Relaxed structures from a DFT study of an N vacancy near the interface of Si3N4 on the polar faces of GaN

They can include metastable forms and reference structures, such as a clean host or a free molecule. Learned potentials proposed many of the starting structures, and made any amorphous part.

A reaction's end (Ga75H22N145Si50, charge +2), relaxed in HSE06:
292
Lattice="11.4786 0 0 -0.4415 11.4701 0 -0.2932 -0.2245 23.9293" pbc="T T T"
H 7.217 10.291 0.032
N 10.175 1.219 0.46
N 0.034 6.598 0.554
N 9.192 4.388 0.691
N 7.004 1.946 0.808
N 3.859 2.697 0.838
N 0.776 3.546 0.837
N 6.135 4.965 0.769
N 2.17 8.84 0.847
N 10.546 9.618 0.795
N 4.314 11.071 0.787
N 1.696 0.418 0.852
N 3.06 5.761 0.869
N 8.311 7.342 0.924
N 5.269 8.063 0.906
N 7.423 10.386 1.014
Ga 8.744 2.484 1.272
Ga 9.238 10.952 1.329
Ga 0.417 1.662 1.378
Ga 5.706 3.154 1.424
Ga 10.96 4.847 1.432
Ga 4.751 6.249 1.428
Ga 1.789 7.013 1.383
Ga 10.136 7.827 1.365
Ga 0.846 10.17 1.402
Ga 6.541 0.258 1.471
Ga 3.381 0.886 1.465
Ga 2.596 4.069 1.472
Ga 7.852 5.55 1.465
Ga 3.92 9.319 1.508
Ga 7.003 8.598 1.57
N 0.356 1.732 3.345
N 8.797 2.496 3.278
N 10.968 4.819 3.345
N 10.105 7.834 3.319
N 9.218 10.927 3.303
N 6.533 0.186 3.414
N 3.475 0.938 3.411
N 5.656 3.251 3.376
N 2.571 3.991 3.411
N 7.875 5.54 3.381
N 4.812 6.306 3.391
N 1.689 7.077 3.359
N 3.908 9.354 3.422
N 0.813 10.113 3.371
N 7.002 8.601 3.47
Ga 1.681 0.44 3.993
Ga 10.091 1.226 3.994
Ga 7.013 1.987 3.967
Ga 3.9 2.725 4.032
Ga 0.803 3.5 4.004
Ga 9.209 4.261 3.988
Ga 6.102 5.023 4.024
Ga 3.022 5.796 3.99
Ga -0.055 6.59 4.025
Ga 8.35 7.324 4.025
Ga 2.118 8.85 4.027
Ga 10.528 9.636 3.982
Ga 7.456 10.415 4.014
Ga 5.228 8.073 4.063
Ga 4.341 11.146 4.063
N 7 1.984 5.935
N 9.207 4.274 5.937
N 10.519 9.639 5.941
N 1.679 0.451 5.967
N 10.085 1.218 5.956
N 3.893 2.739 5.985
N 0.799 3.509 5.959
N 6.107 5.032 5.965
N 3.013 5.803 5.954
N -0.076 6.578 5.971
N 8.334 7.338 5.964
N 5.218 8.09 5.995
N 2.12 8.867 5.974
N 7.448 10.406 5.964
N 4.334 11.152 6.008
Ga 6.555 0.203 6.589
Ga 3.436 0.96 6.614
Ga 0.369 1.73 6.614
Ga 8.758 2.492 6.578
Ga 5.667 3.245 6.582
Ga 2.565 4.024 6.595
Ga 10.968 4.786 6.595
Ga 7.875 5.55 6.568
Ga 4.774 6.297 6.601
Ga 1.7 7.08 6.598
Ga 10.091 7.871 6.606
Ga 6.994 8.617 6.577
Ga 3.883 9.359 6.607
Ga 0.798 10.141 6.613
Ga 9.21 10.907 6.607
N 8.749 2.503 8.53
N 5.655 3.246 8.537
N 7.864 5.567 8.509
N 1.697 7.089 8.545
N 6.977 8.623 8.524
N 6.538 0.194 8.556
N 3.429 0.964 8.586
N 0.373 1.733 8.592
N 2.559 4.027 8.559
N 10.973 4.793 8.553
N 4.771 6.293 8.552
N 10.087 7.902 8.56
N 3.872 9.347 8.553
N 0.798 10.141 8.591
N 9.205 10.913 8.57
Ga 9.185 4.303 9.13
Ga -0.075 6.603 9.144
Ga 8.313 7.355 9.128
Ga 5.218 8.082 9.145
Ga 4.313 11.127 9.131
Ga 1.669 0.436 9.244
Ga 10.069 1.235 9.183
Ga 6.986 1.987 9.155
Ga 3.885 2.765 9.172
Ga 0.815 3.52 9.232
Ga 6.112 5.028 9.153
Ga 2.999 5.808 9.197
Ga 2.113 8.857 9.222
Ga 7.437 10.39 9.169
Ga 10.526 9.675 9.277
N 10.05 1.262 11.126
N 6.981 1.975 11.119
N 9.167 4.345 11.063
N 6.112 5 11.112
N 2.99 5.812 11.15
N -0.091 6.643 11.072
N 8.307 7.385 11.051
N 5.216 8.06 11.094
N 7.422 10.392 11.14
N 4.267 11.081 11.093
N 3.879 2.761 11.153
N 0.808 3.537 11.238
N 2.114 8.835 11.193
N 1.683 0.418 11.265
N 10.53 9.745 11.319
Ga 6.485 0.169 11.631
Ga 3.464 0.958 11.616
Ga 10.928 4.873 11.644
Ga 8.751 2.568 11.699
Ga 5.664 3.229 11.735
Ga 7.843 5.631 11.722
Ga 4.778 6.267 11.723
Ga 10.05 7.905 11.737
Ga 6.967 8.598 11.717
Ga 0.326 1.727 11.839
Ga 1.647 7.047 11.819
Ga 3.893 9.274 11.754
Ga 9.117 11.018 11.839
Ga 2.581 4.065 11.899
Ga 0.884 10.089 12.015
H 0.215 1.513 13.389
N 6.124 0.068 13.467
H 3.828 1.174 13.454
N 8.869 2.947 13.57
N 10.734 5.197 13.583
N 8.028 5.789 13.65
N 4.992 6.124 13.634
N 9.936 7.827 13.643
N 6.921 8.324 13.628
N 5.527 3.086 13.805
N 2.96 4.26 13.772
N 1.36 7.089 13.756
N 3.979 8.681 13.783
N 9.017 0.045 13.854
H -0.065 4.542 13.989
N 1.48 9.76 14
H 6.505 3.207 14.083
Si 9.09 4.577 14.085
Si -0.279 6.834 14.239
Si 8.333 7.433 14.17
Si 5.429 7.646 14.242
H 4.167 9.604 14.195
Si 5.166 1.257 14.274
Si 4.566 4.631 14.319
H 0.421 2.666 14.4
H 9.277 11.001 14.439
Si 2.319 8.307 14.503
Si 6.958 11.193 14.519
Si 8.863 1.702 14.727
N 0.548 3.387 15.116
Si 2.167 3.889 15.219
Si 0.788 10.459 15.326
N 7.318 1.33 15.389
N 1.547 0.647 15.587
N 10.557 10.681 15.675
N 4.713 0.534 15.821
N 3.298 2.679 15.796
N 9.192 4.324 15.754
N 10.133 1.842 15.893
N 5.564 7.833 15.95
N 8.37 7.875 15.878
N -0.418 6.799 16
N 6.728 10.385 15.974
Si 10.611 3.457 16.135
N 4.737 4.748 16.06
Si -0.081 0.808 16.285
Si 3.055 1.1 16.265
N 2.709 8.019 16.264
H 9.051 5.112 16.368
N 1.981 5.214 16.378
Si 6.957 8.749 16.443
Si 6.437 0.534 16.67
Si 4.514 3.233 16.871
Si 9.726 7.59 16.875
N 1.014 9.745 16.945
Si 4.265 7.978 17.036
Si 0.493 5.696 17.057
Si 3.488 5.314 17.187
Si -0.584 10.215 17.302
N 5.757 2.177 17.563
N -0.374 4.205 17.57
H 6.587 2.768 17.668
Si 1.657 8.401 17.685
H 6.884 6.05 17.836
H 4.417 9.207 17.834
N 2.704 1.265 17.926
N -0.173 0.335 18.006
N 10.138 8.915 17.976
N 9.462 6.413 18.077
N 4.039 6.619 18.111
N 3.564 3.903 18.156
N 7.069 8.847 18.159
N 7.088 0.313 18.298
H 2.303 0.464 18.389
N 0.748 6.915 18.407
Si 7.991 6.005 18.809
Si 2.749 2.645 18.932
Si 7.426 10.393 18.918
Si 10.133 3.933 19.033
N 9.729 2.264 19.17
Si 5.931 1.233 19.256
H 8.724 2.234 19.29
Si 10.662 6.601 19.299
N 8.427 4.455 19.384
N 2.071 8.746 19.406
Si 10.402 0.71 19.454
N 9.021 10.695 19.571
Si 6.544 8.149 19.699
Si 10.112 9.314 19.704
Si 4.327 6.259 19.815
N 5.031 -0.139 19.947
N -0.361 5.081 19.941
N 1.395 2.995 19.972
N 3.95 2.207 20.065
N 5.464 4.898 20.16
N 7.552 6.888 20.23
Si 1.687 7.235 20.173
N 4.931 7.913 20.244
N 6.462 2.519 20.319
N 2.609 5.81 20.318
N 9.984 7.757 20.332
N 6.684 9.759 20.34
N 2.184 0.299 20.491
Si 7.153 4.093 20.467
Si 1.204 4.616 20.624
N 0 9.882 20.633
Si 1.737 10.046 20.587
Si 4.939 3.353 20.749
Si 3.823 0.665 20.81
Si 4.831 9.702 20.831
Si 1.176 1.573 21.07
H -0.343 10.722 21.122
N 11.04 0.915 21.17
Si 8.751 7.349 21.47
H 0.221 8.226 21.593
N 0.743 7.349 21.659
N 3.174 9.87 21.657
Si 7.312 10.074 21.939
N 8.397 0.265 22.177
N 7.376 4.31 22.19
N 0.778 4.789 22.306
N 9.58 5.982 22.336
N 8.27 8.728 22.306
N 4.538 3.606 22.393
N 5.562 10.107 22.421
N 4.118 0.911 22.472
Si 9.838 1.234 22.544
N 1.715 2.281 22.542
N 10.139 3.011 22.523
H 7.617 0.776 22.607
H 5.479 6.092 22.558
Si -0.157 6.184 22.69
Si 8.987 4.368 22.858
Si 5.79 4.705 22.96
Si 4.087 10.802 22.98
Si 3.459 2.376 23.055
Si 0.4 3.318 23.051
H 10.178 9.378 23.707
H 7.967 7.275 23.846
H 5.014 7.891 23.819
H 1.932 8.615 23.758

A reaction's end (Ga75H22N145Si50, charge +2), relaxed in HSE06:
292
Lattice="11.4786 0 0 -0.4415 11.4701 0 -0.2932 -0.2245 23.9293" pbc="T T T"
H 7.215 10.301 0.041
N 10.178 1.214 0.458
N 0.032 6.602 0.544
N 9.19 4.385 0.689
N 1.701 0.42 0.848
N 7.005 1.949 0.807
N 3.856 2.702 0.846
N 0.775 3.546 0.843
N 6.137 4.968 0.768
N 2.174 8.844 0.844
N 10.55 9.62 0.793
N 4.32 11.08 0.808
N 3.062 5.765 0.869
N 8.312 7.344 0.929
N 5.272 8.068 0.905
N 7.426 10.391 1.021
Ga 8.747 2.484 1.27
Ga 9.242 10.953 1.331
Ga 0.418 1.661 1.378
Ga 5.708 3.158 1.424
Ga 10.958 4.852 1.427
Ga 4.753 6.253 1.427
Ga 1.788 7.015 1.373
Ga 10.139 7.828 1.36
Ga 0.85 10.172 1.401
Ga 6.55 0.265 1.484
Ga 3.38 0.893 1.475
Ga 2.595 4.076 1.475
Ga 7.854 5.552 1.463
Ga 3.922 9.321 1.511
Ga 7.007 8.601 1.571
N 0.36 1.734 3.344
N 8.801 2.499 3.275
N 10.97 4.824 3.34
N 10.109 7.839 3.315
N 9.223 10.931 3.302
N 6.539 0.192 3.422
N 3.478 0.944 3.416
N 5.66 3.255 3.375
N 2.574 3.996 3.411
N 7.878 5.543 3.378
N 4.816 6.311 3.389
N 1.693 7.082 3.352
N 3.912 9.359 3.423
N 0.818 10.119 3.368
N 7.007 8.606 3.47
Ga 1.684 0.445 3.994
Ga 10.094 1.23 3.993
Ga 7.018 1.995 3.97
Ga 3.905 2.732 4.033
Ga 0.806 3.505 4
Ga 9.213 4.265 3.985
Ga 6.106 5.028 4.022
Ga 3.025 5.803 3.985
Ga -0.051 6.594 4.019
Ga 8.354 7.327 4.02
Ga 2.122 8.854 4.023
Ga 10.533 9.639 3.978
Ga 7.462 10.418 4.014
Ga 5.233 8.077 4.061
Ga 4.346 11.152 4.064
N 7.007 1.992 5.936
N 9.211 4.279 5.932
N 3.019 5.808 5.947
N 10.524 9.646 5.934
N 1.685 0.459 5.965
N 10.091 1.226 5.953
N 3.9 2.746 5.983
N 0.805 3.515 5.953
N 6.115 5.037 5.961
N -0.071 6.583 5.964
N 8.34 7.343 5.958
N 5.227 8.095 5.992
N 2.126 8.873 5.969
N 7.455 10.413 5.962
N 4.341 11.16 6.007
Ga 6.563 0.211 6.586
Ga 3.443 0.968 6.611
Ga 0.374 1.738 6.611
Ga 8.765 2.499 6.577
Ga 5.673 3.252 6.583
Ga 2.57 4.03 6.589
Ga 10.973 4.791 6.588
Ga 7.882 5.556 6.565
Ga 4.782 6.301 6.594
Ga 1.706 7.084 6.589
Ga 10.096 7.878 6.597
Ga 7.004 8.623 6.572
Ga 3.891 9.366 6.6
Ga 0.803 10.148 6.606
Ga 9.217 10.914 6.604
N 8.757 2.512 8.528
N 5.663 3.255 8.538
N 10.978 4.797 8.543
N 7.872 5.575 8.506
N 4.781 6.298 8.542
N 1.703 7.092 8.534
N 10.094 7.911 8.548
N 6.992 8.632 8.517
N 3.885 9.356 8.544
N 6.55 0.204 8.552
N 3.438 0.975 8.582
N 0.379 1.744 8.587
N 2.566 4.034 8.552
N 0.804 10.151 8.579
N 9.214 10.922 8.566
Ga 9.193 4.311 9.131
Ga -0.073 6.608 9.125
Ga 8.324 7.362 9.125
Ga 5.233 8.087 9.129
Ga 4.325 11.138 9.121
Ga 1.676 0.447 9.232
Ga 10.077 1.245 9.18
Ga 6.995 1.997 9.155
Ga 3.892 2.777 9.171
Ga 0.822 3.53 9.23
Ga 6.122 5.037 9.153
Ga 3.009 5.814 9.186
Ga 2.121 8.865 9.198
Ga 7.447 10.4 9.165
Ga 10.534 9.681 9.268
N -0.096 6.646 11.046
N 8.322 7.392 11.048
N 10.059 1.273 11.123
N 6.991 1.988 11.119
N 9.174 4.353 11.063
N 6.124 5.012 11.113
N 3.003 5.82 11.137
N 5.241 8.063 11.071
N 7.433 10.405 11.138
N 4.283 11.096 11.082
N 1.691 0.433 11.247
N 3.886 2.776 11.155
N 0.818 3.551 11.235
N 2.127 8.844 11.16
N 10.54 9.752 11.308
Ga 6.497 0.183 11.631
Ga 3.471 0.969 11.596
Ga 10.933 4.882 11.646
Ga 8.762 2.578 11.704
Ga 5.674 3.242 11.734
Ga 7.855 5.642 11.73
Ga 4.788 6.28 11.716
Ga 10.065 7.91 11.737
Ga 6.986 8.608 11.707
Ga 3.913 9.282 11.708
Ga 0.336 1.742 11.836
Ga 1.642 7.053 11.765
Ga 9.132 11.027 11.832
Ga 2.588 4.082 11.906
Ga 0.899 10.102 11.982
H 3.825 1.189 13.448
H 0.226 1.535 13.384
N 6.143 0.106 13.472
N 8.889 2.955 13.575
N 10.742 5.205 13.583
N 5.006 6.147 13.633
N 9.954 7.834 13.643
N 6.95 8.341 13.62
N 8.042 5.801 13.661
N 1.345 7.107 13.682
N 4.016 8.707 13.692
N 5.529 3.104 13.806
N 2.963 4.299 13.784
N 9.041 0.057 13.865
N 1.526 9.8 13.938
H -0.06 4.548 13.994
H 6.508 3.218 14.086
Si 9.105 4.585 14.094
H 4.173 9.627 14.121
Si -0.265 6.837 14.247
Si 8.357 7.448 14.178
Si 5.451 7.678 14.211
Si 5.155 1.278 14.265
Si 4.574 4.655 14.323
H 0.451 2.682 14.432
Si 2.342 8.307 14.376
H 9.288 10.992 14.435
Si 6.975 11.23 14.526
Si 8.893 1.722 14.743
N 0.557 3.426 15.125
Si 2.167 3.938 15.238
Si 0.868 10.542 15.259
N 7.351 1.355 15.409
N 1.547 0.74 15.522
N 10.659 10.641 15.702
N 4.714 0.566 15.819
N 3.308 2.718 15.798
N 9.205 4.32 15.761
N 10.163 1.846 15.912
N 5.61 7.872 15.932
N 8.408 7.91 15.885
N -0.4 6.796 16.015
N 2.786 8.01 16.039
N 6.743 10.412 15.977
N 4.751 4.764 16.067
Si 10.637 3.477 16.159
Si -0.067 0.794 16.298
Si 3.047 1.143 16.253
H 9.061 5.107 16.379
N 1.979 5.25 16.423
Si 6.998 8.778 16.435
Si 6.454 0.558 16.674
Si 4.531 3.244 16.873
Si 9.768 7.593 16.887
N 1.26 9.947 16.919
Si 4.284 7.918 16.965
Si 3.491 5.302 17.201
Si 0.505 5.765 17.15
Si -0.392 10.191 17.319
Si 2.459 8.973 17.476
N 5.768 2.182 17.574
N 11.093 4.22 17.606
H 6.591 2.782 17.697
H 6.812 6.063 17.823
N 2.693 1.277 17.919
N -0.115 0.31 18.021
N 10.28 8.903 17.955
N 9.401 6.425 18.081
N 4.09 6.598 18.097
N 3.578 3.895 18.165
N 7.037 8.865 18.155
N 7.101 0.323 18.314
H 2.24 0.488 18.354
N 0.615 6.781 18.6
Si 7.928 5.992 18.782
H 8.703 2.111 18.943
Si 2.733 2.651 18.931
Si 7.432 10.393 18.929
Si 10.077 3.878 19.032
N 9.691 2.203 19.145
Si 5.939 1.231 19.266
N 8.357 4.421 19.325
Si 10.409 0.677 19.445
Si 10.565 6.494 19.364
N 2.224 8.752 19.47
H 3.24 8.614 19.628
N 9.038 10.653 19.553
Si 6.515 8.15 19.687
Si 10.13 9.263 19.659
Si 4.295 6.227 19.817
N 5.025 -0.131 19.962
N 1.365 2.974 19.961
Si 1.562 7.147 20.032
N 3.908 2.216 20.089
N 10.962 4.958 20.055
N 5.441 4.891 20.172
N 7.493 6.872 20.225
N 4.881 7.949 20.214
N 6.426 2.507 20.342
N 2.583 5.794 20.278
N 9.914 7.74 20.332
N 6.682 9.756 20.353
N 2.184 0.286 20.529
Si 7.132 4.072 20.462
Si 1.132 4.581 20.623
N 0.025 9.841 20.586
Si 1.741 10.051 20.687
Si 3.819 0.68 20.829
Si 4.911 3.352 20.764
Si 4.871 9.751 20.871
Si 1.166 1.568 21.074
H -0.341 10.685 21.061
N 11.039 0.891 21.162
Si 8.702 7.34 21.477
H 0.164 8.177 21.537
N 0.699 7.312 21.595
N 3.195 9.881 21.706
Si 7.324 10.074 21.954
N 8.405 0.259 22.174
N 7.368 4.298 22.183
N 0.774 4.785 22.318
N 8.233 8.708 22.334
N 4.523 3.617 22.406
N 9.548 5.983 22.352
N 5.581 10.142 22.446
N 4.125 0.925 22.486
Si 9.841 1.229 22.541
N 1.707 2.28 22.544
N 10.137 2.999 22.527
H 7.622 0.772 22.595
H 5.486 6.096 22.558
Si -0.175 6.181 22.674
Si 8.979 4.361 22.854
Si 5.788 4.707 22.96
Si 4.1 10.827 23.012
Si 3.449 2.386 23.065
Si 0.393 3.316 23.06
H 10.187 9.381 23.705
H 5.015 7.892 23.818
H 1.941 8.619 23.755
H 7.968 7.281 23.851
